Relaxed structures from a DFT study of Cl on O's site in a stack of monoclinic HfO2(001) between Ti3AlC(001) electrodes

They can include metastable forms and reference structures, such as a clean host or a free molecule. Learned potentials proposed many of the starting structures, and made any amorphous part.

A periodic cell (Al24C16ClHf60O119Ti56), relaxed in HSE06:
276
Lattice="11.465 0 0 0.1213 11.555 0 -0.1703 -0.0264 27.0617" pbc="T T T"
Al 5.242 0.029 0.045
Ti 5.611 3.13 0.025
Ti 11.243 8.73 -0.003
Al 10.976 0.019 0.058
Ti 2.583 6.078 0.067
Al 8.382 8.865 0.057
Al 5.443 5.799 0.231
Al 2.528 8.814 0.21
Al 8.275 3.111 0.253
Ti 1.056 1.592 1.822
Ti 3.898 1.586 1.863
Ti 1.102 4.433 1.891
Ti 6.859 10.237 1.863
C 2.447 0.142 1.984
C 8.194 0.111 2.045
Ti 6.761 1.548 2.026
Ti 3.909 4.414 2.027
Ti 9.714 7.326 1.964
Ti 6.885 7.381 1.982
C 5.414 8.79 2.016
Ti 9.71 10.213 2.006
Ti 4.02 10.253 2.033
Ti 9.664 1.54 2.066
C 5.364 3.011 2.1
C 11.094 3.007 2.06
Ti 9.721 4.49 2.135
C 2.53 5.89 2.113
C 8.27 5.903 2.077
Ti 1.076 7.297 2.079
Ti 4.004 7.304 2.13
C 11.158 8.782 2.055
Ti 1.124 10.247 2.088
Ti 6.812 4.473 2.232
Ti 8.112 0.035 4.109
Al 5.328 0.119 4.115
Al 11.063 0.137 4.092
Ti 2.519 0.24 4.071
Al 2.498 2.999 4.123
Ti 11.228 3.043 4.143
Ti 11.06 8.713 4.126
Al 2.562 8.773 4.112
Al 8.283 8.784 4.123
Ti 5.527 8.87 4.102
Ti 5.264 2.913 4.171
Al 8.241 2.984 4.153
Ti 2.443 5.769 4.165
Al 5.386 5.903 4.164
Al 11.13 5.891 4.168
Ti 8.333 5.998 4.195
Ti 1.116 10.237 6.041
Ti 9.669 1.525 6.124
Ti 3.975 7.346 6.132
C 2.457 0.126 6.151
C 8.202 0.102 6.179
C 11.082 3.012 6.224
Ti 6.815 4.446 6.164
Ti 9.714 4.497 6.242
C 2.534 5.885 6.248
C 5.42 8.791 6.163
C 11.152 8.77 6.211
Ti 9.692 10.177 6.183
Ti 4.046 10.276 6.179
Ti 6.735 1.486 6.27
Ti 1.081 1.61 6.276
C 5.383 2.984 6.26
Ti 3.907 4.401 6.26
C 8.244 5.907 6.332
Ti 1.071 7.293 6.27
Ti 6.893 7.397 6.259
Ti 3.919 1.545 6.375
Ti 1.082 4.441 6.439
Ti 9.689 7.356 6.405
Ti 6.869 10.22 6.374
Al 8.266 2.946 8.008
Al 2.559 8.884 7.994
Al 11.026 0.03 8.071
Al 5.387 5.886 8.053
Al 11.072 5.868 8.241
Ti 5.36 8.61 8.225
Ti 2.369 11.542 8.243
Al 5.283 0.055 8.316
Ti 8.262 0.222 8.276
Ti 11.089 2.733 8.339
Al 2.576 3.061 8.256
Ti 5.299 3.249 8.331
Ti 11.329 8.956 8.318
Ti 2.63 6.18 8.371
Ti 8.246 5.552 8.466
Al 8.413 8.929 8.45
O 3.631 3.194 9.864
O 2.452 0.734 9.974
O 10.337 5.855 9.955
O 5.702 8.241 10.099
O 8.028 0.888 10.168
O 11.296 8.597 10.241
O 0.229 2.362 10.316
O 5.254 11.448 10.276
O 7.537 4.774 10.403
O 2.523 6.699 10.403
Hf 6.416 6.413 10.819
Hf 1.813 8.52 10.835
Hf 10.921 4.103 10.923
Hf 4.043 1.518 10.965
Hf 7.758 2.82 11.021
Hf 3.186 4.925 11.127
Hf 8.84 10.88 11.072
Hf 0.823 0.631 11.177
Hf 10.115 7.373 11.305
Hf 5.434 9.744 11.351
O 5.824 2.443 11.497
O 10.398 0.058 11.735
O 1.216 4.649 11.684
O 8.111 7.137 11.684
O 3.496 9.365 11.678
O 5.059 5.36 12.003
O 9.585 3.064 12.113
O 7.346 9.999 12.239
O 2.726 0.738 12.397
O 0.525 7.585 12.389
O 3.538 3.134 12.507
O 1.251 10.131 12.481
O 10.382 5.547 12.571
O 5.84 7.829 12.609
O 8.129 0.835 12.677
O 7.362 3.878 12.932
O 9.699 8.727 12.903
O 0.475 1.643 13.019
O 2.84 6.072 13.049
O 5.108 10.833 13.134
Hf 5.417 3.471 13.355
Hf 9.974 1.195 13.511
Hf 0.859 5.79 13.486
Hf 7.714 8.16 13.47
Hf 3.082 10.461 13.494
Hf 9.038 4.5 13.823
Hf 4.478 6.858 13.819
Hf 2.23 2.202 13.941
Hf 0.022 9.15 13.868
Hf 6.904 11.464 13.935
O 5.844 1.71 14.256
O 1.334 3.994 14.328
O 8.206 6.356 14.312
O 3.614 8.636 14.282
O 10.598 10.966 14.351
O 5.403 5.14 14.713
O 9.99 2.898 14.817
O 1.005 7.472 14.915
O 7.815 9.764 14.896
O 3.11 0.508 14.953
O 8.516 0.768 15.219
O 3.919 3.08 15.154
O 10.913 5.439 15.182
O 6.229 7.736 15.161
O 1.693 10.021 15.171
O 7.89 4.131 15.563
O 1.14 1.883 15.745
O 10.388 8.75 15.678
O 3.609 6.548 15.768
O 5.92 11.179 15.797
Hf 6.867 5.935 15.914
Hf 4.803 1.4 16.127
Hf 0.254 3.714 16.121
Hf 2.68 8.36 16.137
Hf 9.522 10.631 16.137
Hf 8.52 2.429 16.518
Hf 3.92 4.68 16.543
Hf 11.158 7.071 16.514
Hf 1.657 0.092 16.584
Hf 6.374 9.343 16.579
O 6.532 2.108 16.938
O 1.984 4.427 16.934
O 4.373 9.082 16.941
O 11.242 11.293 16.973
Cl 8.954 6.105 17.125
O 10.406 2.732 17.447
O 3.556 0.384 17.549
O 5.838 4.998 17.454
O 1.432 7.341 17.537
O 8.272 9.603 17.555
O 8.851 0.542 17.793
O 4.266 2.838 17.774
O 6.702 7.472 17.805
O 2.1 9.793 17.843
O 11.303 5.17 17.851
O 8.173 3.492 18.349
O 10.55 8.085 18.32
O 1.281 1.131 18.389
O 3.652 5.697 18.424
O 5.997 10.35 18.421
Hf 6.17 3.157 18.741
Hf 10.733 0.844 18.753
Hf 1.659 5.431 18.827
Hf 3.985 10.085 18.805
Hf 8.522 7.872 18.935
Hf 3.026 1.81 19.199
Hf 9.896 4.213 19.184
Hf 5.372 6.486 19.192
Hf 0.784 8.782 19.226
Hf 7.702 11.13 19.212
O 6.666 1.366 19.575
O 2.058 3.585 19.551
O 4.392 8.25 19.572
O 11.374 10.606 19.64
O 9.164 6.12 19.823
O 10.775 2.532 20.022
O 6.294 4.808 20.143
O 1.669 7.097 20.144
O 3.931 0.146 20.158
O 8.598 9.452 20.214
O 9.286 0.425 20.396
O 4.72 2.748 20.364
O 7.047 7.385 20.45
O 0.184 5.015 20.488
O 2.492 9.645 20.556
O 8.806 3.875 20.951
O 4.37 6.182 21.044
O 11.141 8.428 21
O 6.655 10.824 21.029
O 1.979 1.476 21.064
Hf 5.552 1.034 21.383
Hf 1.03 3.303 21.377
Hf 7.956 5.684 21.491
Hf 3.42 7.95 21.462
Hf 10.318 10.317 21.453
Hf 9.238 2.068 21.753
Hf 4.87 4.346 21.82
Hf 0.234 6.645 21.838
Hf 7.093 9.042 21.923
Hf 2.488 11.239 21.953
O 2.82 3.955 22.154
O 7.292 1.659 22.268
O 5.097 8.734 22.265
O 0.534 10.907 22.403
O 11.146 2.275 22.501
O 9.758 5.959 22.591
O 2.105 6.861 22.673
O 4.254 0.054 22.809
O 6.69 4.672 22.833
O 9.082 9.261 22.81
O 5.049 2.482 22.925
O 9.576 0.258 22.982
O 7.465 7.219 23.002
O 0.548 4.736 23.181
O 2.852 9.346 23.328
O 8.872 3.168 23.587
O 11.339 7.811 23.578
O 4.451 5.353 23.669
O 6.783 10.104 23.716
O 1.949 0.764 23.83
Hf -0.052 0.872 23.999
Hf 2.496 4.907 23.955
Hf 9.346 7.445 24.084
Hf 6.989 2.565 24.153
Hf 4.789 9.788 24.186
Hf 10.286 4.329 24.348
Hf 3.776 1.611 24.351
Hf 6.171 6.183 24.464
Hf 1.594 8.155 24.528
Hf 8.667 10.708 24.463
O 5.386 7.996 24.917
O 7.633 0.838 25.002
O 2.661 3.228 25.036
O 8.246 5.969 25.022
O 11.113 2.621 25.065
O 2.299 6.439 25.201
O 5.356 2.363 25.345
O 10.65 11.18 25.302
O 8.987 8.86 25.446
O 4.24 11.472 25.443
Ti 7.869 0.413 27.046
Al 2.399 3.047 26.973
Ti 10.857 3.042 26.978
Ti 7.992 5.687 26.993
Al 10.9 5.852 26.986
Ti 5.182 8.478 26.954
Ti 2.531 11.426 26.966
